Relaxed surfaces of NaSn3Se4 (Cmmm)

Miller indices refer to the conventional cell with roughly a = 8.3 Å, b = 11.7 Å, c = 4.2 Å. A slab's termination, or an adsorbate's site, needn't be the most stable one. Unless it was free, the lattice is the bulk crystal's, which may come from another functional.

A (201) slab (4 Na, 16 Se and 12 Sn atoms), relaxed in r2SCAN+rVV10:
32
Lattice="8.3178 0 0 0.0271 8.3177 0 0 0 23.6743" pbc="T T F"
Na 1.986 1.98 7.373
Sn 6.247 6.227 7.351
Sn 6.246 2.007 7.515
Se 8.257 4.036 7.503
Sn 2.027 6.239 7.515
Se 4.063 8.244 7.503
Se 8.25 8.223 7.478
Se 4.055 4.042 7.627
Sn 8.29 4.074 10.191
Se 6.14 6.12 10.175
Sn 4.101 8.277 10.191
Se 6.143 2.016 10.251
Sn 4.094 4.08 10.316
Se 2.036 6.136 10.251
Se 2.051 2.044 10.425
Na 8.279 8.253 10.423
Se 4.261 4.247 13.249
Na 6.377 6.356 13.251
Se 4.275 0.154 13.423
Sn 2.217 2.21 13.358
Se 0.168 4.274 13.423
Se 0.171 0.17 13.5
Sn 6.339 2.216 13.483
Sn 2.237 6.332 13.483
Se 2.256 2.249 16.047
Sn 4.284 0.051 16.159
Se 6.372 2.255 16.171
Sn 0.065 4.284 16.159
Se 2.276 6.365 16.171
Se 6.406 6.385 16.196
Sn 0.064 0.064 16.323
Na 4.325 4.311 16.302

A (010) slab (3 Na, 12 Se and 9 Sn atoms), relaxed in r2SCAN+rVV10 with the first 8 atoms held:
24
Lattice="4.1129 0 0 0 8.4355 0 0 0 29.5106" pbc="T T F"
Se 0 0 13.303
Sn 2.056 2.109 13.293
Se 0 4.218 13.282
Sn 2.056 6.327 13.293
Na 0 0 16.229
Se 2.056 2.123 16.229
Sn 0 4.218 16.229
Se 2.056 6.312 16.229
Se 0 4.218 7.247
Se 0 0 7.359
Sn 2.056 2.165 7.533
Sn 2.056 6.27 7.533
Sn 0 0 10.245
Se 2.056 2.116 10.249
Na 0 4.218 10.245
Se 2.056 6.319 10.249
Se 0 4.218 19.167
Se 0 0 19.337
Sn 2.056 2.139 19.328
Sn 2.056 6.297 19.328
Se 2.056 2.111 21.989
Se 2.056 6.325 21.989
Sn 0 0 22.191
Na 0 4.218 22.173

A (130) slab (6 Na, 24 Se and 18 Sn atoms), relaxed in r2SCAN+rVV10 with the first 20 atoms held:
48
Lattice="8.2258 0 0 0 13.9494 0 0 0 25.4728" pbc="T T F"
Sn 2.056 3.149 10.961
Sn 6.169 3.149 10.961
Sn 0 10.124 10.961
Sn 4.113 10.124 10.961
Se 0 1.231 11.839
Se 4.113 1.231 11.839
Se 2.056 8.224 11.843
Se 6.169 8.224 11.843
Na 0 6.298 12.736
Na 4.113 6.298 12.736
Sn 2.056 13.272 12.736
Sn 6.169 13.272 12.736
Se 2.056 4.371 13.63
Se 6.169 4.371 13.63
Se 0 11.364 13.634
Se 4.113 11.364 13.634
Sn 0 2.472 14.512
Sn 4.113 2.472 14.512
Sn 2.056 9.447 14.512
Sn 6.169 9.447 14.512
Sn 2.039 10.491 7.582
Sn 0.006 3.595 7.689
Se 0.069 8.842 8.426
Se 4.087 8.841 8.398
Se 2.014 2.055 8.495
Se 6.213 2.051 8.531
Na 4.139 0.069 9.11
Na 8.213 0.04 9.166
Sn 2.097 7.127 9.296
Sn 6.055 6.904 9.433
Se 2.066 11.942 9.825
Se 8.171 4.933 10.153
Se 4.197 4.959 10.184
Se 6.175 12.053 10.285
Se 2.062 0.543 15.188
Se 0.084 7.637 15.289
Se 4.058 7.663 15.32
Se 6.179 0.654 15.648
Sn 1.942 5.691 16.039
Sn 6.21 5.468 16.177
Na 4.1 12.555 16.307
Na 0.026 12.526 16.363
Se 2.1 10.544 16.942
Se 4.182 3.753 17.047
Se 6.127 10.54 16.978
Se 8.2 3.755 17.075
Sn 4.118 9 17.784
Sn 6.151 2.105 17.89

A (221) slab (4 Na, 16 Se and 12 Sn atoms), relaxed in r2SCAN+rVV10 with the first 16 atoms held:
32
Lattice="7.2298 0 0 2.3086 10.7053 0 0 0 24.0466" pbc="T T F"
Sn 1.154 3.773 10.047
Se 7.162 6.453 10.042
Sn 5.923 9.125 10.047
Se 2.376 1.092 10.052
Na 0 0 11.363
Se 5.991 2.684 11.354
Sn 4.769 5.353 11.363
Se 3.547 8.021 11.372
Sn 3.615 1.58 12.679
Se 2.376 4.252 12.684
Sn 8.384 6.933 12.679
Se 7.162 9.613 12.674
Se 1.239 0.476 14.004
Na 7.23 3.16 13.995
Se 5.991 5.844 13.986
Sn 4.769 8.513 13.995
Se 7.358 3.211 7.628
Sn 5.808 6.047 7.639
Se 4.91 8.634 7.63
Sn 1.072 0.543 7.672
Na 2.391 7.577 8.646
Sn 4.998 2.141 8.74
Se 3.63 4.931 8.798
Se 8.365 10.192 8.766
Se 2.395 7.481 15.105
Sn 3.392 4.747 15.24
Se 4.619 2.056 15.259
Sn 8.096 10.049 15.301
Se 5.885 8.917 16.361
Sn 2.265 1.208 16.481
Se 1.269 3.778 16.522
Na 7.239 6.354 16.549
